Relaxed structures from a DFT study of Zn at the Σ5 (210)[001] symmetric tilt grain boundary in fcc Rh

They can include metastable forms and reference structures, such as a clean host or a free molecule. Learned potentials proposed many of the starting structures, and made any amorphous part.

A slab (Rh149Zn, net moment 6.3 μB), relaxed in r2SCAN with the first 25 atoms held:
150
Lattice="9.5015 -4.2492 0 0 8.4984 0 0 0 37.74" pbc="T T F"
Rh 8.548 -3.457 17.471
Rh 2.847 0.792 17.471
Rh 6.647 0.792 17.471
Rh 0.946 5.041 17.471
Rh 4.747 5.041 17.471
Rh 6.647 -1.758 18.122
Rh 0.947 2.491 18.122
Rh 4.747 2.491 18.122
Rh 8.548 2.491 18.122
Rh 2.847 6.74 18.122
Rh 0.947 0.028 19.313
Rh 4.747 0.028 19.313
Rh 8.548 0.028 19.313
Rh 2.847 4.278 19.313
Rh 6.647 4.278 19.313
Rh 6.647 -1.56 20.485
Rh 0.947 2.688 20.485
Rh 4.747 2.688 20.485
Rh 8.548 2.688 20.485
Rh 2.847 6.938 20.485
Rh 8.548 -3.306 21.118
Rh 2.847 0.943 21.118
Rh 6.647 0.943 21.118
Rh 0.946 5.192 21.118
Rh 4.747 5.192 21.118
Zn 0.945 6.659 5.701
Rh 2.81 -0.081 6.465
Rh 6.631 -0.087 6.488
Rh 0.944 4.161 6.471
Rh 4.76 4.162 6.488
Rh 8.581 4.168 6.465
Rh 8.522 1.607 7.24
Rh 2.869 5.856 7.24
Rh 6.649 -2.638 7.253
Rh 0.945 1.622 7.264
Rh 4.742 1.612 7.253
Rh 8.542 -0.951 8.001
Rh 4.732 -0.946 8.001
Rh 2.847 3.299 8.001
Rh 6.657 3.303 8.002
Rh 0.944 7.581 8.099
Rh 8.54 -3.461 8.923
Rh 2.851 0.789 8.924
Rh 6.642 0.784 8.92
Rh 0.945 5.027 8.912
Rh 4.75 5.033 8.92
Rh 6.644 -1.753 9.773
Rh 0.945 2.495 9.768
Rh 4.747 2.496 9.773
Rh 8.543 2.493 9.78
Rh 2.848 6.742 9.78
Rh 0.945 -0.065 10.611
Rh 4.741 -0.071 10.595
Rh 8.545 -0.068 10.59
Rh 2.847 4.181 10.591
Rh 6.652 4.178 10.595
Rh 8.547 -2.618 11.462
Rh 2.845 1.631 11.462
Rh 6.642 1.623 11.457
Rh 0.946 5.872 11.453
Rh 4.75 5.873 11.456
Rh 2.846 -0.931 12.324
Rh 6.645 -0.931 12.314
Rh 0.946 3.32 12.317
Rh 4.748 3.318 12.314
Rh 8.548 3.318 12.324
Rh 0.946 0.763 13.132
Rh 4.746 0.761 13.127
Rh 8.546 0.761 13.125
Rh 2.847 5.01 13.125
Rh 6.647 5.01 13.127
Rh 4.748 -1.782 14.017
Rh 8.549 -1.781 14.014
Rh 2.845 2.468 14.014
Rh 6.646 2.468 14.017
Rh 0.946 6.716 14.018
Rh 2.846 -0.083 14.872
Rh 6.648 -0.083 14.871
Rh 0.947 4.168 14.874
Rh 4.747 4.167 14.871
Rh 8.549 4.167 14.872
Rh 6.648 -2.648 15.67
Rh 0.946 1.603 15.674
Rh 4.746 1.602 15.67
Rh 8.547 1.601 15.67
Rh 2.847 5.85 15.67
Rh 4.748 -0.913 16.567
Rh 8.547 -0.912 16.567
Rh 2.848 3.337 16.566
Rh 6.647 3.337 16.567
Rh 0.947 7.586 16.568
Rh 4.747 -0.756 22.036
Rh 8.549 -0.755 22.037
Rh 2.846 3.494 22.038
Rh 6.648 3.494 22.036
Rh 0.947 7.741 22.038
Rh 6.648 -2.472 22.909
Rh 0.947 1.774 22.906
Rh 4.747 1.777 22.909
Rh 8.548 1.775 22.908
Rh 2.847 6.025 22.908
Rh 2.847 0.091 23.711
Rh 6.647 0.089 23.712
Rh 0.947 4.334 23.728
Rh 4.748 4.339 23.712
Rh 8.547 4.341 23.711
Rh 4.746 -1.617 24.59
Rh 8.543 -1.619 24.598
Rh 2.85 2.631 24.598
Rh 6.648 2.632 24.59
Rh 0.946 6.883 24.592
Rh 4.744 0.94 25.448
Rh 6.651 5.189 25.448
Rh 0.947 0.941 25.451
Rh 8.543 0.935 25.456
Rh 2.851 5.184 25.456
Rh 2.843 -0.75 26.267
Rh 6.639 -0.748 26.279
Rh 0.946 3.498 26.265
Rh 4.754 3.502 26.279
Rh 8.55 3.499 26.267
Rh 6.648 1.806 27.131
Rh 0.946 6.052 27.132
Rh 4.745 6.054 27.131
Rh 8.554 -2.445 27.151
Rh 2.839 1.804 27.151
Rh 0.946 0.125 27.983
Rh 4.742 0.114 27.969
Rh 8.551 0.105 27.976
Rh 2.841 4.355 27.976
Rh 6.65 4.363 27.968
Rh 6.634 -1.603 28.807
Rh 4.757 2.647 28.807
Rh 8.549 2.661 28.806
Rh 2.845 6.91 28.805
Rh 0.946 2.652 28.861
Rh 8.584 -3.313 29.725
Rh 2.808 0.937 29.725
Rh 6.642 0.919 29.71
Rh 0.944 5.148 29.722
Rh 4.749 5.168 29.709
Rh 0.946 7.699 30.441
Rh 4.736 -0.758 30.485
Rh 8.515 -0.758 30.459
Rh 2.878 3.492 30.459
Rh 6.657 3.491 30.484
Rh 6.649 -2.466 31.222
Rh 4.744 1.783 31.222
Rh 8.537 1.793 31.235
Rh 2.856 6.042 31.234
